Relaxed surfaces of BiGe2O6 (P-31m)

Miller indices refer to the conventional cell with roughly a = 5.0 Å, c = 4.5 Å. A slab's termination, or an adsorbate's site, needn't be the most stable one. Unless it was free, the lattice is the bulk crystal's, which may come from another functional.

A (0001) slab (6 Bi, 12 Ge and 36 O atoms), relaxed in r2SCAN+rVV10 with the first 24 atoms held:
54
Lattice="4.9746 0 0 0 8.6163 0 0 0 28.588" pbc="T T F"
O 1.835 0 11.939
O 4.057 1.589 11.939
O 1.57 2.719 11.939
O 4.322 4.308 11.939
O 1.57 5.897 11.939
O 4.057 7.027 11.939
Ge 2.487 1.436 12.967
Ge 0 2.872 12.967
Ge 0 5.744 12.967
Ge 2.487 7.18 12.967
O 3.14 0 13.996
O 0.917 1.589 13.996
O 3.405 2.719 13.996
O 0.652 4.308 13.996
O 3.405 5.897 13.996
O 0.917 7.027 13.996
Bi 0 0 15.322
Bi 2.487 4.308 15.322
O 1.835 0 16.649
O 4.057 1.589 16.649
O 1.57 2.719 16.649
O 4.322 4.308 16.649
O 1.57 5.897 16.649
O 4.057 7.027 16.649
O 3.39 1.931 6.724
O 1.669 6.541 6.897
O 0.239 4.387 7.183
O 4.169 7.42 7.363
Ge 4.543 2.913 7.672
Ge 0.219 6.081 7.852
Ge 2.482 1.487 8.181
O 0.789 1.793 8.259
Ge 2.677 6.973 8.258
O 2.608 0.019 9.093
O 3.434 2.729 9.099
O 3.685 5.677 9.059
O 1.191 6.466 9.359
Bi 2.514 4.428 10.624
Bi 0.065 8.531 10.691
Ge 4.963 5.735 17.643
Ge 2.491 7.182 17.634
Ge 2.498 1.454 17.659
Ge 4.963 2.876 17.662
O 0.906 1.557 18.726
O 3.418 2.701 18.712
O 0.639 4.316 18.738
O 3.407 5.913 18.724
O 0.892 7.077 18.668
O 3.164 8.603 18.727
Bi 0.031 8.593 19.877
Bi 2.363 4.478 20.06
O 2.409 1.352 21.094
O 1.682 5.903 21.214
O 2.182 2.529 21.504

A (0001) slab (3 Bi, 6 Ge and 18 O atoms), relaxed in r2SCAN+rVV10 with the first 9 atoms held:
27
Lattice="4.9746 0 0 -2.4873 4.3081 0 0 0 27.2615" pbc="T T F"
O 1.835 0 11.939
O -0.917 1.589 11.939
O 1.57 2.719 11.939
Ge 2.487 1.436 12.967
Ge 0 2.872 12.967
O 3.14 0 13.996
O 0.917 1.589 13.996
O -1.57 2.719 13.996
Bi 0 0 15.322
O 1.811 0 7.477
O -0.906 1.568 7.477
O 1.582 2.74 7.477
Ge 2.487 1.436 8.326
Ge 0 2.872 8.326
O 3.185 0 9.519
O 0.895 1.55 9.519
O -1.592 2.758 9.519
Bi 0 0 10.612
O 1.826 0 17.099
O -0.913 1.581 17.099
O 1.574 2.727 17.099
Ge 2.487 1.436 17.973
Ge 0 2.872 17.973
O 3.118 0 19.202
O 0.928 1.608 19.202
O -1.559 2.7 19.202
Bi 0 0 20.151

A (10-12) slab (5 Bi, 10 Ge and 30 O atoms), relaxed in r2SCAN+rVV10:
45
Lattice="4.9746 0 0 0 9.8193 0 0 0 24.5291" pbc="T T F"
O 1.995 8.511 7.304
O 2.991 1.731 7.402
Ge 2.289 0.282 7.973
O 3.978 6.739 8.018
Bi 2.515 3.764 8.184
O 1.483 5.898 8.511
O 0.743 0.829 8.643
Ge 2.477 7.429 8.705
O 4.345 4.287 9.201
O 3.206 9.249 9.313
Ge 4.921 6.211 9.455
O 0.878 7.87 9.847
O 1.634 3.055 10.051
O 3.339 6.757 10.35
Bi 0.003 9.751 10.309
O 4.09 1.942 10.596
Ge 0.009 3.651 10.834
O 0.608 5.395 11.044
O 1.781 0.647 11.395
Ge 2.525 2.382 11.557
O 3.433 3.968 11.828
O 4.052 9.06 12.136
Bi 2.487 6.039 12.265
O 0.923 3.018 12.393
O 1.542 8.11 12.702
Ge 2.45 9.696 12.972
O 3.194 1.612 13.134
O 4.367 6.683 13.485
Ge 4.965 8.427 13.695
O 0.884 0.316 13.933
Bi 4.972 2.327 14.22
O 1.635 5.321 14.18
O 3.341 9.023 14.478
O 4.097 4.208 14.682
Ge 0.054 5.867 15.074
O 1.768 2.829 15.216
O 0.629 7.79 15.328
Ge 2.498 4.649 15.824
O 4.232 1.43 15.886
O 3.492 6.18 16.018
Bi 2.46 8.314 16.345
O 0.997 5.339 16.511
Ge 2.686 1.977 16.556
O 1.984 0.527 17.127
O 2.98 3.566 17.225

A (11-22) slab (6 Bi, 12 Ge and 36 O atoms), relaxed in r2SCAN+rVV10:
54
Lattice="6.8501 0 0 0 8.6163 0 0 0 23.6061" pbc="T T F"
O 6.329 0 7.042
O 5.733 2.463 7.532
O 5.733 6.153 7.532
O 1.645 2.634 7.608
O 1.645 5.982 7.608
Bi 3.796 0 7.695
Ge 0.366 1.422 7.792
Ge 0.366 7.194 7.792
O 1.637 0 8.008
O 4.044 4.308 8.883
Bi 1.777 4.308 8.976
O 3.902 1.52 9.215
Ge 5.223 2.881 9.189
Ge 5.223 5.736 9.189
O 3.902 7.096 9.215
O 6.405 4.308 9.516
O 6.644 1.468 9.576
O 6.644 7.149 9.576
O 2.215 0 10.74
O 2.075 2.72 10.797
O 2.075 5.896 10.797
Ge 3.416 1.437 11.026
Ge 3.416 7.179 11.026
Bi 0.02 0 11.076
O 4.819 2.767 11.075
O 4.819 5.849 11.075
O 4.657 0 11.314
O 0.387 4.308 12.292
O 0.225 1.541 12.531
Bi 5.024 4.308 12.53
O 0.225 7.075 12.531
Ge 1.628 2.871 12.58
Ge 1.628 5.745 12.58
O 2.969 1.588 12.809
O 2.969 7.028 12.809
O 2.829 4.308 12.867
O 5.25 2.84 14.03
O 5.25 5.776 14.03
O 5.489 0 14.09
Ge 6.671 1.428 14.417
O 1.142 2.788 14.391
O 1.142 5.828 14.391
Ge 6.671 7.189 14.417
Bi 3.266 0 14.63
O 1 0 14.723
O 3.407 4.308 15.598
Ge 4.678 2.886 15.814
Ge 4.678 5.73 15.814
Bi 1.248 4.308 15.911
O 3.398 1.674 15.998
O 3.398 6.942 15.998
O 6.161 1.845 16.074
O 6.161 6.771 16.074
O 5.565 4.308 16.564

A (10-11) slab (4 Bi, 8 Ge and 24 O atoms), relaxed in r2SCAN+rVV10:
36
Lattice="4.9746 0 0 2.4873 6.3826 0 0 0 26.2177" pbc="T T F"
O 3.896 5.864 7.404
O 5.431 2 7.612
O 6.494 5.127 8.034
Ge 4.973 0.359 8.112
Bi 2.32 2.915 8.226
O 3.317 0.933 8.77
Ge 4.953 5.657 8.832
O 4.346 4.002 9.35
O 0.891 0.158 9.743
O 1.626 2.889 10.408
O 5.726 5.473 10.743
Ge 5.02 3.729 10.991
O 4.124 2.048 11.308
Bi 7.447 6.373 11.601
O 3.423 4.372 11.87
Ge 2.527 2.705 12.02
O 1.803 0.985 12.42
O 5.908 3.576 12.671
O 6.528 6.281 13.547
O 3.171 2.49 13.798
Ge 2.447 0.77 14.198
O 4.039 5.486 14.347
Bi 4.989 3.484 14.617
O 0.851 1.426 14.91
Ge 2.442 6.128 15.227
O 1.736 4.384 15.475
O 3.349 0.586 15.81
O 4.084 3.317 16.475
O 3.116 5.856 16.868
O 1.658 2.542 17.448
Ge 2.509 4.201 17.386
Bi 2.655 0.56 17.992
Ge 4.976 3.116 18.106
O 5.942 4.731 18.184
O 4.519 1.475 18.606
O 3.566 3.993 18.813

A (2-1-12) slab (6 Bi, 12 Ge and 36 O atoms), relaxed in r2SCAN+rVV10:
54
Lattice="6.8501 0 0 0 8.6163 0 0 0 25.4001" pbc="T T F"
O 0.134 0 7.471
O 1.996 1.698 8.318
O 1.996 6.918 8.318
Bi 3.422 0 8.535
Ge 0.271 1.358 8.669
O 5.243 1.566 8.745
O 5.243 7.05 8.745
Ge 0.271 7.258 8.669
O 4.746 4.308 9.042
O 0.177 2.824 9.767
O 0.177 5.792 9.767
O 0.452 0 9.954
Bi 1.979 4.308 9.984
Ge 5.189 2.879 10.056
Ge 5.189 5.737 10.056
O 3.435 2.644 10.585
O 3.435 5.972 10.585
O 3.258 0 10.705
O 5.475 4.308 11.384
O 5.359 1.522 11.566
O 5.359 7.095 11.566
Ge 3.486 1.409 11.929
Ge 3.486 7.207 11.929
Bi 6.823 0 11.992
O 1.55 1.555 12.154
O 1.442 4.308 12.229
O 1.55 7.061 12.154
O 3.602 0 13.171
O 3.494 2.753 13.247
O 3.494 5.863 13.247
Bi 5.071 4.308 13.408
Ge 1.558 2.899 13.471
Ge 1.558 5.717 13.471
O 6.535 2.787 13.834
O 6.535 5.83 13.834
O 6.42 0 14.016
O 1.786 4.308 14.695
O 1.608 1.664 14.815
O 1.608 6.953 14.815
Ge 6.705 1.429 15.344
Ge 6.705 7.188 15.344
Bi 3.065 0 15.416
O 4.592 4.308 15.446
O 4.867 1.484 15.633
O 4.867 7.132 15.633
O 0.298 0 16.359
O 6.651 2.742 16.655
Ge 4.773 2.95 16.731
Ge 4.773 5.666 16.731
O 6.651 5.874 16.655
Bi 1.622 4.308 16.865
O 3.048 2.61 17.082
O 3.048 6.007 17.082
O 4.91 4.308 17.929

A (10-11) slab (12 Bi, 24 Ge and 72 O atoms), relaxed in r2SCAN+rVV10 with the first 42 atoms held:
108
Lattice="6.8501 0 0 1.4313 13.9052 0 0 0 27.1748" pbc="T T F"
Bi 0 0 11.52
Bi 5.044 4.635 11.52
Bi 3.238 9.27 11.52
O 3.466 3.035 11.797
O 1.659 7.67 11.797
O 6.703 12.306 11.797
Ge 1.619 3.3 12.049
Ge 6.663 7.935 12.049
Ge 4.856 12.57 12.049
O 6.622 3.281 12.415
O 4.816 7.916 12.415
O 3.01 12.551 12.415
O 3.658 0.441 12.63
O 1.852 5.076 12.63
O 6.896 9.711 12.63
O 6.43 0.821 13.587
O 4.623 5.456 13.587
O 2.817 10.091 13.587
O 1.659 2.616 13.803
O 6.703 7.251 13.803
O 4.897 11.886 13.803
Ge 6.663 2.596 14.168
Ge 4.856 7.232 14.168
Ge 3.05 11.867 14.168
O 4.816 2.861 14.421
O 3.01 7.496 14.421
O 8.053 12.132 14.421
Bi 3.238 1.262 14.698
Bi 1.431 5.897 14.698
Bi 6.475 10.532 14.698
O 6.703 4.297 14.975
O 4.897 8.932 14.975
O 3.091 13.567 14.975
Ge 4.856 4.562 15.228
Ge 3.05 9.197 15.228
Ge 8.094 13.832 15.228
O 3.01 4.542 15.594
O 1.203 9.178 15.594
O 6.247 13.813 15.594
O 6.896 1.703 15.809
O 5.089 6.338 15.809
O 3.283 10.973 15.809
O 6.773 4.492 7.141
O 3.224 7.738 7.327
O 8.106 12.419 7.316
O 1.939 0.266 7.43
O 5.16 9.636 7.488
O 5.321 0.723 7.758
O 3.608 5.033 7.754
Ge 0.259 0.142 7.935
O 1.675 9.761 7.911
Ge 5.375 4.952 8.002
Ge 3.493 9.399 8.01
Bi 6.718 8.323 8.237
Bi 4.88 12.813 8.233
Bi 1.656 3.499 8.309
O 5.303 6.557 8.739
Ge 3.354 6.661 8.748
O 3.429 11.214 8.651
O 0.3 1.854 8.791
Ge 1.567 11.381 8.761
Ge 5.304 1.988 9.028
O 1.547 6.511 9.133
O 3.46 2 9.26
O 5.433 3.76 9.35
O 6.667 11.252 9.29
O 3.599 8.494 9.622
O 1.768 13.162 9.587
O 1.341 4.153 10.383
O 6.446 8.824 10.38
O 4.632 13.456 10.383
O 3.441 5.936 10.521
O 5.311 1.3 10.716
O 1.734 10.572 10.656
Ge 1.62 5.968 10.91
Ge 3.39 1.33 10.985
Ge 6.705 10.585 10.975
O 1.551 1.558 11.282
O 6.66 6.249 11.262
O 4.804 10.831 11.28
O 2.799 2.123 16.603
O 1.02 6.715 16.588
O 5.938 11.278 16.672
O 4.925 3.867 16.916
O 3.14 8.517 16.967
O 8.1 13.068 16.965
Ge 1.312 8.468 17.388
O 6.27 8.685 17.434
Ge 6.223 13.061 17.414
Ge 3.171 3.928 17.458
O 4.399 13.395 17.459
O 1.302 4.161 17.778
Bi 2.836 11.867 17.803
Bi 4.749 7.097 17.866
Bi 6.562 2.336 17.955
O 4.833 0.794 18.244
Ge 2.98 1.241 18.199
O 3.179 5.64 18.178
Ge 1.071 5.88 18.217
O 1.246 10.105 18.235
Ge 6.304 10.371 18.24
O 6.176 5.763 18.644
O 1.297 1.012 18.722
O 3.39 2.86 18.896
O 1.452 7.472 18.903
O 6.334 12.027 18.924
O 4.725 9.863 19.155
O 4.617 8.556 19.551
